Relaxed structures: C2/c Bi2Ti4O11(100) on Fd-3m Si(100)

1 cell of Bi2Ti4O11(100) on 4 of Si(100), with [010] along [011]; the film is strained by +2.8% and +1.0% in the plane and −1.0% along its normal. The learned potential PET-MAD placed the film on the substrate, for up to three pairs of terminations. DFT then relaxed up to 6 Å on each side of the interface, with the rest of the substrate held and the rest of the film rigid, and the same atoms of each slab alone.

The interface (12 Bi, 8 H, 66 O, 68 Si and 24 Ti atoms), relaxed in r2SCAN+rVV10:
178
Lattice="3.8403 0 0 0 15.3612 0 0 0 60.48" pbc="T T F"
H 1.923 1.659 6.562
H 1.923 5.5 6.562
H 1.923 9.34 6.562
H 1.923 13.18 6.562
H 1.915 3.691 7.712
H 1.915 7.531 7.712
H 1.915 11.371 7.712
H 1.915 15.211 7.712
Si 1.92 2.223 7.935
Si 1.92 6.063 7.935
Si 1.92 9.904 7.935
Si 1.92 13.744 7.935
Si 3.839 1.895 9.226
Si 3.839 5.736 9.226
Si 3.839 9.576 9.226
Si 3.839 13.416 9.226
Si 0 3.818 10.583
Si 0 7.658 10.583
Si 0 11.498 10.583
Si 0 15.339 10.583
Si 1.92 0.002 11.939
Si 1.92 3.842 11.939
Si 1.92 7.683 11.939
Si 1.92 11.523 11.939
Si 1.92 1.92 13.294
Si 1.92 5.76 13.294
Si 1.92 9.601 13.294
Si 1.92 13.441 13.294
Si 0 1.92 14.651
Si 0 5.76 14.651
Si 0 9.601 14.651
Si 0 13.441 14.651
Si 0 0 16.009
Si 0 3.84 16.009
Si 0 7.681 16.009
Si 0 11.521 16.009
Si 1.92 0 17.367
Si 1.92 3.84 17.367
Si 1.92 7.681 17.367
Si 1.92 11.521 17.367
Si 1.92 1.92 18.725
Si 1.92 5.76 18.725
Si 1.92 9.601 18.725
Si 1.92 13.441 18.725
Si 0 1.92 20.082
Si 0 5.76 20.082
Si 0 9.601 20.082
Si 0 13.441 20.082
Si 0 0 21.44
Si 0 3.84 21.44
Si 0 7.681 21.44
Si 0 11.521 21.44
Si 1.92 0 22.798
Si 1.92 3.84 22.798
Si 1.92 7.681 22.798
Si 1.92 11.521 22.798
Si 1.92 1.92 24.156
Si 1.92 5.76 24.156
Si 1.92 9.601 24.156
Si 1.92 13.441 24.156
Si 0.021 1.858 25.521
Si 0.003 5.848 25.499
Si 0.003 13.366 25.494
Si 3.812 9.632 25.577
Si 0.047 3.881 26.727
Si 0.151 15.246 26.846
Si 3.789 7.69 26.992
Si 3.704 11.539 26.994
Si 1.972 4.035 28.064
Si 2.097 15.142 28.2
Si 1.845 7.877 28.416
Si 1.754 11.485 28.399
Si 2.087 1.946 29.021
Si 2.586 5.852 29.404
Si 1.941 9.685 29.905
Si 1.675 13.381 29.892
O 0.343 14.218 30.436
Bi 0.171 1.787 30.72
O 0.193 3.899 31.32
O 2.163 12.695 31.349
O 2.156 0.218 32.54
Bi 0.24 14.396 32.611
O 0.223 10.965 32.788
Ti 2.16 11.352 32.758
Ti 0.198 3.643 33.076
O 2.114 3.192 33.155
O 2.147 9.582 33.688
O 0.196 1.746 33.906
O 0.193 5.153 34.051
O 2.139 12.611 34.072
Ti 2.141 1.57 34.196
Ti 0.22 9.386 34.176
O 0.26 7.723 34.941
O 1.982 15.206 35.086
Ti 0.192 5.966 35.66
O 0.224 10.309 35.67
Ti 2.116 13.557 35.743
O 2.118 2.494 35.796
O 2.127 5.685 36.039
O 0.194 13.286 36.029
O 0.211 4.238 36.848
O 2.116 11.853 36.933
Ti 2.172 3.914 37.03
Ti 0.165 11.594 37.029
Bi 0.574 0.877 37.508
Bi 1.775 8.559 37.507
O 0.168 7.053 37.578
O 2.18 14.733 37.578
O 2.068 2.333 38.272
O 0.276 10.011 38.274
O 2.197 4.804 38.821
O 0.147 12.482 38.821
O 0.259 0.084 39.506
O 2.086 7.765 39.506
Bi 3.694 6.265 39.582
Bi 2.493 13.945 39.582
Ti 2.088 3.224 40.066
Ti 0.25 10.903 40.066
O 0.199 2.921 40.172
O 2.147 10.601 40.173
O 2.123 1.483 41.035
O 0.222 9.163 41.036
Ti 0.213 1.244 41.375
O 2.139 4.561 41.375
Ti 2.132 8.925 41.376
O 0.209 12.243 41.374
O 2.237 7.2 42.145
O 0.107 14.88 42.144
O 0.206 2.162 42.936
Ti 2.129 5.491 42.934
O 2.137 9.84 42.939
Ti 0.209 13.171 42.933
O 0.222 5.242 43.271
O 2.123 12.921 43.271
O 2.146 3.806 44.139
O 0.197 11.486 44.139
Ti 0.252 3.509 44.245
Ti 2.086 11.189 44.245
Bi 2.494 0.472 44.724
Bi 3.695 8.155 44.723
O 2.088 6.648 44.794
O 0.26 14.328 44.793
O 0.148 1.928 45.488
O 2.196 9.606 45.49
O 0.277 4.399 46.036
O 2.067 12.077 46.037
O 0.166 7.361 46.722
O 2.18 15.04 46.722
Bi 1.774 5.86 46.798
Bi 0.573 13.54 46.797
Ti 0.168 2.819 47.282
Ti 2.17 10.498 47.281
O 2.119 2.516 47.388
O 0.227 10.196 47.388
O 2.14 8.758 48.209
O 0.208 1.17 48.398
O 0.21 4.266 48.514
Ti 0.2 8.525 48.519
O 2.126 11.821 48.619
Ti 2.136 0.882 48.83
O 0.318 6.897 49.316
O 2.096 14.476 49.441
Ti 0.189 5.192 50.051
O 0.21 9.555 50.053
Ti 2.139 12.755 50.124
O 2.133 1.741 50.4
O 2.122 4.983 50.359
O 0.212 12.608 50.619
O 0.205 3.579 51.214
Ti 2.11 3.348 51.351
Ti 0.181 10.675 51.426
O 2.134 11.171 51.485
O 0.144 6.308 51.915
Bi 1.775 7.833 52.092
O 0.28 9.36 52.703
O 2.158 3.858 53.099
Bi 3.642 5.336 53.774
O 2.03 6.759 53.891

The strained slab of C2/c Bi2Ti4O11(100) alone (12 Bi, 66 O and 24 Ti atoms), relaxed in r2SCAN+rVV10:
102
Lattice="3.8403 0 0 0 15.3612 0 0 0 38.4" pbc="T T F"
O 0.317 15.283 7.486
Bi 2.55 1.341 7.566
O 0.175 2.814 8.252
O 2.056 12.732 8.683
Bi 0.579 14.24 9.302
O 2.197 0.405 9.432
O 0.209 10.882 9.862
Ti 2.164 11.381 9.934
Ti 0.228 3.339 10
O 2.13 3.113 10.145
O 2.131 9.468 10.735
O 0.2 4.961 10.941
O 0.215 1.713 10.997
Ti 0.208 9.316 11.223
Ti 2.152 1.504 11.306
O 2.133 12.474 11.33
O 0.239 7.591 11.899
O 2.019 15.138 12.009
Ti 0.2 5.822 12.51
O 0.218 10.241 12.732
Ti 2.136 13.534 12.849
O 2.126 2.407 12.856
O 2.125 5.55 12.968
O 0.205 13.297 13.149
O 0.207 4.157 13.861
O 2.122 11.831 14.015
Ti 2.176 3.888 14.073
Ti 0.169 11.568 14.072
Bi 0.578 0.851 14.552
O 0.172 7.026 14.621
Bi 1.779 8.533 14.551
O 2.184 14.707 14.621
O 2.072 2.307 15.316
O 0.28 9.984 15.318
O 2.201 4.778 15.864
O 0.151 12.456 15.864
O 0.263 0.058 16.55
Bi 3.698 6.239 16.626
O 2.09 7.739 16.55
Bi 2.497 13.918 16.625
Ti 2.092 3.198 17.11
Ti 0.254 10.877 17.109
O 0.203 2.894 17.216
O 2.151 10.574 17.216
O 2.127 1.457 18.078
O 0.226 9.137 18.079
Ti 0.217 1.218 18.419
O 2.143 4.535 18.419
Ti 2.136 8.898 18.419
O 0.213 12.217 18.418
O 2.241 7.174 19.188
O 0.111 14.854 19.188
O 0.21 2.135 19.98
Ti 2.132 5.465 19.978
O 2.141 9.813 19.983
Ti 0.213 13.145 19.977
O 0.226 5.216 20.315
O 2.127 12.895 20.315
O 2.15 3.78 21.182
O 0.201 11.459 21.182
Ti 0.256 3.483 21.289
Ti 2.09 11.163 21.288
Bi 2.498 0.446 21.768
O 2.092 6.622 21.837
Bi 3.699 8.128 21.767
O 0.264 14.302 21.837
O 0.152 1.902 22.531
O 2.201 9.579 22.533
O 0.281 4.373 23.08
O 2.071 12.051 23.08
Bi 1.778 5.834 23.841
O 0.17 7.334 23.766
Bi 0.577 13.514 23.841
O 2.184 15.014 23.765
Ti 0.172 2.793 24.325
Ti 2.174 10.472 24.325
O 2.123 2.49 24.431
O 0.231 10.169 24.432
O 2.144 8.732 25.253
O 0.212 1.144 25.442
O 0.214 4.239 25.557
Ti 0.204 8.499 25.562
O 2.13 11.795 25.663
Ti 2.14 0.856 25.874
O 0.322 6.871 26.359
O 2.1 14.45 26.484
Ti 0.193 5.166 27.095
O 0.214 9.529 27.097
Ti 2.143 12.729 27.168
O 2.137 1.714 27.444
O 2.126 4.956 27.403
O 0.216 12.582 27.663
O 0.209 3.553 28.258
Ti 2.114 3.321 28.395
Ti 0.185 10.648 28.469
O 2.138 11.145 28.529
O 0.148 6.282 28.959
Bi 1.779 7.806 29.136
O 0.284 9.334 29.746
O 2.162 3.832 30.143
Bi 3.646 5.31 30.817
O 2.034 6.733 30.935
